Relaxed structures from a DFT study of hexafluoroacetylacetone (enol) adsorbed on bare β-Ga2O3(010)

They can include metastable forms and reference structures, such as a clean host or a free molecule. Learned potentials proposed many of the starting structures, and made any amorphous part.

A slab (C5F6Ga48H2O74), relaxed in r2SCAN+rVV10 with the first 40 atoms held:
135
Lattice="11.595 0 0 -2.9132 11.8541 0 0 0 29" pbc="T T F"
O 1.456 0.069 5.014
O 7.253 0.069 5.014
O 1.499 3.641 5.036
O 7.296 3.641 5.036
O 4.134 3.983 5
O 9.931 3.983 5
O -1.263 7.878 5.001
O 4.535 7.878 5.001
O 1.372 8.219 5.035
O 7.17 8.219 5.035
O 1.415 11.791 5.014
O 7.213 11.791 5.014
Ga 1.415 1.8 5.404
Ga 7.213 1.8 5.404
Ga -0.049 4.481 5.366
Ga 5.748 4.481 5.366
Ga 2.92 7.38 5.366
Ga 8.718 7.38 5.366
Ga 1.456 10.06 5.404
Ga 7.253 10.06 5.404
Ga 4.34 0.983 6.488
Ga 10.137 0.983 6.488
Ga 3.006 4.064 6.47
Ga 8.803 4.064 6.47
Ga -0.135 7.796 6.471
Ga 5.663 7.796 6.471
Ga -1.469 10.877 6.488
Ga 4.329 10.877 6.488
O 0.099 5.854 6.574
O 5.896 5.854 6.574
O 2.772 6.006 6.574
O 8.57 6.006 6.574
O 0.068 2.008 6.723
O 5.866 2.008 6.723
O 2.818 2.07 6.684
O 8.616 2.07 6.684
O 0.053 9.79 6.684
O 5.85 9.79 6.684
O 2.803 9.852 6.723
O 8.6 9.852 6.723
O 4.214 4.087 8.032
O 4.473 7.771 8.049
O 1.47 0.008 8.063
O 4.273 0.015 8.103
O 10.087 0.054 8.142
O 1.571 3.877 8.15
O 7.384 3.871 8.13
O 9.99 4.062 8.075
O -1.309 7.783 8.054
O 1.317 7.962 8.108
O 7.091 7.981 8.112
O 4.377 11.84 8.111
Ga 7.136 1.897 8.203
Ga 0.013 4.92 8.206
Ga 5.842 4.918 8.188
Ga 2.857 6.921 8.199
Ga 8.657 6.959 8.185
Ga 1.547 9.948 8.239
Ga 7.307 9.984 8.224
Ga 1.3 1.908 8.264
Ga 3.082 4.043 9.522
Ga -0.114 7.82 9.549
Ga 5.648 7.811 9.531
Ga -1.451 10.73 9.498
Ga 4.287 1.002 9.632
Ga 8.826 4.049 9.586
O 0.121 9.766 9.601
Ga 4.337 10.833 9.649
Ga 10.123 1.045 9.709
O 5.893 1.916 9.652
O 2.776 2.117 9.692
O 8.542 2.063 9.714
O 0.052 5.918 9.727
O 2.796 5.918 9.723
O 5.871 5.911 9.709
O 8.623 5.947 9.693
O 5.889 9.788 9.655
O 2.714 10.003 9.734
O 8.507 9.951 9.699
O 0.139 1.907 9.794
O -1.169 11.81 10.923
O 4.404 7.881 11.022
O -1.425 7.968 11.021
Ga 7.079 1.881 11.132
O 4.274 3.978 11.06
O 10.051 4.002 11.114
O 1.317 8.028 11.125
O 7.168 8.008 11.142
O 9.987 0.036 11.246
O 7.383 3.868 11.178
Ga 7.3 9.942 11.235
O 4.415 11.815 11.235
O 4.332 0.127 11.285
Ga 1.407 1.826 11.301
Ga 5.829 4.96 11.331
Ga 2.842 6.942 11.324
Ga 8.686 6.917 11.288
Ga 1.571 10.013 11.339
O 1.402 3.778 11.358
Ga -0.012 5.015 11.375
Ga 2.95 4.155 12.415
Ga 5.702 7.757 12.378
Ga -0.137 7.877 12.383
Ga 4.503 1.474 12.528
Ga 8.782 4.219 12.474
Ga -1.421 10.943 12.513
Ga 4.284 10.592 12.639
O 6.14 2.057 12.696
O 5.83 9.595 12.703
O -0.053 9.739 12.697
O 2.724 9.808 12.742
O 2.986 2.352 12.846
O 2.836 5.886 12.784
O 5.776 6.024 12.791
O 8.629 5.953 12.807
O -0.063 6.138 12.797
O 8.453 10.335 12.784
Ga 10.707 0.293 12.921
O 0.796 0.964 12.956
O 9.007 2.515 13.178
F 4.695 0.288 14.438
O 9.638 0.683 14.379
O 4.59 11.458 14.434
H 5.635 11.712 14.424
C 9.053 1.981 14.451
F -0.392 2.93 14.805
C 6.981 0.749 14.987
C 7.689 1.865 15.092
C 9.976 2.865 15.322
F 9.474 4.119 15.357
C 5.58 0.592 15.488
H 7.254 2.748 15.539
F 5.117 1.702 16.042
F 2.535 11.436 16.334
F 10.062 2.417 16.575

A slab (C5F6Ga48H2O74), relaxed in r2SCAN+rVV10 with the first 40 atoms held:
135
Lattice="11.595 0 0 -2.9132 11.8541 0 0 0 29" pbc="T T F"
O 1.456 0.069 5.014
O 7.253 0.069 5.014
O 1.499 3.641 5.036
O 7.296 3.641 5.036
O 4.134 3.983 5
O 9.931 3.983 5
O -1.263 7.878 5.001
O 4.535 7.878 5.001
O 1.372 8.219 5.035
O 7.17 8.219 5.035
O 1.415 11.791 5.014
O 7.213 11.791 5.014
Ga 1.415 1.8 5.404
Ga 7.213 1.8 5.404
Ga -0.049 4.481 5.366
Ga 5.748 4.481 5.366
Ga 2.92 7.38 5.366
Ga 8.718 7.38 5.366
Ga 1.456 10.06 5.404
Ga 7.253 10.06 5.404
Ga 4.34 0.983 6.488
Ga 10.137 0.983 6.488
Ga 3.006 4.064 6.47
Ga 8.803 4.064 6.47
Ga -0.135 7.796 6.471
Ga 5.663 7.796 6.471
Ga -1.469 10.877 6.488
Ga 4.329 10.877 6.488
O 0.099 5.854 6.574
O 5.896 5.854 6.574
O 2.772 6.006 6.574
O 8.57 6.006 6.574
O 0.068 2.008 6.723
O 5.866 2.008 6.723
O 2.818 2.07 6.684
O 8.616 2.07 6.684
O 0.053 9.79 6.684
O 5.85 9.79 6.684
O 2.803 9.852 6.723
O 8.6 9.852 6.723
O 10 4.073 8.03
O 4.478 7.783 8.049
O 4.301 0.022 8.109
O 10.087 0.024 8.118
O 1.567 3.865 8.133
O 7.369 3.875 8.12
O 4.195 4.057 8.057
O -1.315 7.798 8.06
O 1.305 7.978 8.119
O 7.105 7.995 8.123
O -1.413 11.848 8.094
O 4.368 11.845 8.1
Ga 1.334 1.898 8.246
Ga 7.132 1.897 8.213
Ga 0.025 4.918 8.188
Ga 5.81 4.913 8.189
Ga 2.86 6.934 8.2
Ga 8.657 6.959 8.185
Ga 1.533 9.958 8.23
Ga 7.338 9.97 8.255
Ga 8.832 4.058 9.505
Ga 5.66 7.833 9.542
Ga 4.338 1.032 9.631
O 8.59 2.062 9.622
Ga 3.02 4.002 9.557
Ga -0.133 7.826 9.553
Ga 4.33 10.819 9.616
Ga -1.453 10.855 9.618
Ga 10.132 0.979 9.686
O 0.147 1.84 9.739
O 2.78 2.049 9.672
O 0.045 5.923 9.697
O 2.826 5.902 9.702
O 5.838 5.926 9.691
O 8.607 5.945 9.69
O 0.103 9.81 9.681
O 5.891 9.804 9.663
O 2.716 9.968 9.707
O 5.963 1.881 9.751
O 8.513 10.025 9.76
O 10.06 3.989 11.001
O 4.393 7.883 11.023
Ga 7.319 1.863 11.148
O 1.508 3.826 11.146
O 7.249 3.849 11.135
O 4.281 3.904 11.095
O -1.412 7.93 11.071
O 1.322 7.951 11.081
O 7.139 7.999 11.118
O -1.318 11.786 11.248
O 4.374 11.806 11.201
O 4.306 0.072 11.252
O 9.991 0.053 11.302
Ga 1.222 1.863 11.348
Ga 0.006 4.954 11.305
Ga 5.774 4.988 11.305
Ga 2.866 6.895 11.303
Ga 8.654 6.907 11.306
Ga 1.561 9.926 11.283
Ga 7.299 9.981 11.355
Ga 8.745 4.122 12.333
Ga 2.93 4.114 12.4
Ga -0.067 7.715 12.393
Ga 5.694 7.759 12.38
Ga -1.528 10.384 12.428
O 8.625 2.268 12.505
Ga 4.282 1.253 12.601
Ga 4.244 10.552 12.577
O 5.785 9.585 12.723
O 2.688 9.768 12.703
Ga 10.132 1.213 12.763
O 0.138 1.93 12.808
O 2.851 5.847 12.776
O 8.643 5.84 12.764
O -0.018 5.987 12.786
O 5.767 6.025 12.785
O 0.021 9.549 12.764
O 8.446 9.941 12.824
O 2.879 2.303 12.857
O 6.003 1.658 13.175
O 4.342 11.742 14.118
H 8.277 0.097 14.327
F 4.332 0.11 14.434
C 6.534 1.096 14.351
O 9.434 0.827 14.575
F 10.099 3.727 14.689
C 8.768 1.855 15.138
C 7.439 2.028 15.105
C 5.319 0.714 15.245
H 6.99 2.888 15.582
C 9.659 2.934 15.714
F 4.737 1.79 15.758
F 2.684 11.71 16.191
F 10.734 2.439 16.315
F 9.013 3.729 16.569

A slab (C5F6Ga48H2O74), relaxed in r2SCAN+rVV10 with the first 40 atoms held:
135
Lattice="11.595 0 0 -2.9132 11.8541 0 0 0 29" pbc="T T F"
O 1.456 0.069 5.014
O 7.253 0.069 5.014
O 1.499 3.641 5.036
O 7.296 3.641 5.036
O 4.134 3.983 5
O 9.931 3.983 5
O -1.263 7.878 5.001
O 4.535 7.878 5.001
O 1.372 8.219 5.035
O 7.17 8.219 5.035
O 1.415 11.791 5.014
O 7.213 11.791 5.014
Ga 1.415 1.8 5.404
Ga 7.213 1.8 5.404
Ga -0.049 4.481 5.366
Ga 5.748 4.481 5.366
Ga 2.92 7.38 5.366
Ga 8.718 7.38 5.366
Ga 1.456 10.06 5.404
Ga 7.253 10.06 5.404
Ga 4.34 0.983 6.488
Ga 10.137 0.983 6.488
Ga 3.006 4.064 6.47
Ga 8.803 4.064 6.47
Ga -0.135 7.796 6.471
Ga 5.663 7.796 6.471
Ga -1.469 10.877 6.488
Ga 4.329 10.877 6.488
O 0.099 5.854 6.574
O 5.896 5.854 6.574
O 2.772 6.006 6.574
O 8.57 6.006 6.574
O 0.068 2.008 6.723
O 5.866 2.008 6.723
O 2.818 2.07 6.684
O 8.616 2.07 6.684
O 0.053 9.79 6.684
O 5.85 9.79 6.684
O 2.803 9.852 6.723
O 8.6 9.852 6.723
O 4.192 4.063 8.049
O 9.99 4.068 8.049
O 4.48 7.792 8.043
O 4.298 0.025 8.113
O 10.084 0.012 8.092
O 1.563 3.867 8.12
O 7.36 3.871 8.135
O -1.328 7.793 8.051
O 1.296 7.984 8.114
O 7.11 7.988 8.123
O -1.416 11.843 8.104
O 4.363 11.842 8.113
Ga 1.332 1.895 8.246
Ga 7.114 1.894 8.249
Ga 0.018 4.912 8.187
Ga 5.806 4.916 8.192
Ga 8.652 6.937 8.196
Ga 2.859 6.954 8.183
Ga 1.537 9.967 8.217
Ga 7.34 9.959 8.253
Ga 3.009 4.022 9.537
Ga 8.815 4.032 9.531
Ga -0.148 7.82 9.533
Ga 5.662 7.845 9.537
Ga 4.325 1.028 9.648
Ga 10.114 1.006 9.612
Ga 4.345 10.822 9.642
Ga -1.458 10.86 9.642
O 0.145 1.844 9.745
O 2.771 2.056 9.669
O 8.563 2.067 9.672
O 0.022 5.923 9.695
O 2.812 5.924 9.675
O 5.858 5.941 9.687
O 8.619 5.929 9.712
O 0.098 9.802 9.666
O 5.9 9.805 9.655
O 2.727 9.959 9.705
O 5.937 1.887 9.769
O 8.518 10.021 9.754
O 4.267 3.98 11.048
O 4.399 7.895 11.018
O 1.493 3.877 11.094
O 10.043 3.942 11.061
O -1.396 7.924 11.057
O 1.353 7.966 11.089
O 7.153 8.019 11.124
O 4.28 0.013 11.228
O 10.001 0.073 11.236
O 7.239 3.854 11.177
Ga 1.516 9.934 11.199
O 4.384 11.816 11.213
Ga 1.315 1.895 11.335
Ga 7.155 1.878 11.291
Ga -0.019 4.958 11.304
Ga 5.769 5.021 11.312
Ga 2.886 6.882 11.279
Ga 8.658 6.924 11.315
O -1.319 11.8 11.263
Ga 7.363 9.989 11.363
Ga 10.165 1.433 12.45
Ga 2.928 4.13 12.356
Ga 8.699 4.149 12.375
Ga -0.062 7.719 12.369
Ga 5.698 7.803 12.376
Ga -1.46 10.487 12.546
O 2.838 9.775 12.62
Ga 4.172 1.112 12.687
O 2.814 2.3 12.667
O 8.607 2.29 12.676
O 0.103 9.567 12.724
O 5.821 9.628 12.721
Ga 4.41 10.775 12.736
O 0.174 1.959 12.807
O 2.849 5.857 12.768
O 8.659 5.871 12.784
O -0.02 5.997 12.783
O 5.778 6.069 12.782
O 8.522 9.912 12.809
O 5.956 1.777 12.91
H 2.452 9.7 13.519
O 7.147 0.103 14.125
C 6.185 1.041 14.189
F -0.911 11.598 14.444
C 4.736 0.584 14.54
C 1.421 11.153 15.035
H 4.185 1.377 15.052
O 2.025 10.097 15.101
F 7.819 2.551 15.174
F 5.741 3.142 15.235
C 6.577 2.087 15.277
C -0.08 11.122 15.488
F -0.498 9.911 15.77
F 2.594 0.077 16.509
F 6.458 1.518 16.487

The free adsorbate (C5F6H2O2), relaxed in r2SCAN+rVV10:
15
C5F6H2O2
O 1.769 -0.712 -0.812
C 1.246 0.249 -0.239
C -0.129 0.305 0.139
C -0.899 -0.784 -0.147
O -0.462 -1.859 -0.744
C -2.373 -0.867 0.206
F -2.798 0.26 0.787
F -2.591 -1.882 1.05
F -3.105 -1.075 -0.893
C 2.142 1.446 0.136
F 1.474 2.606 0.017
F 2.525 1.326 1.419
F 3.226 1.502 -0.625
H -0.547 1.169 0.629
H 0.52 -1.683 -0.922
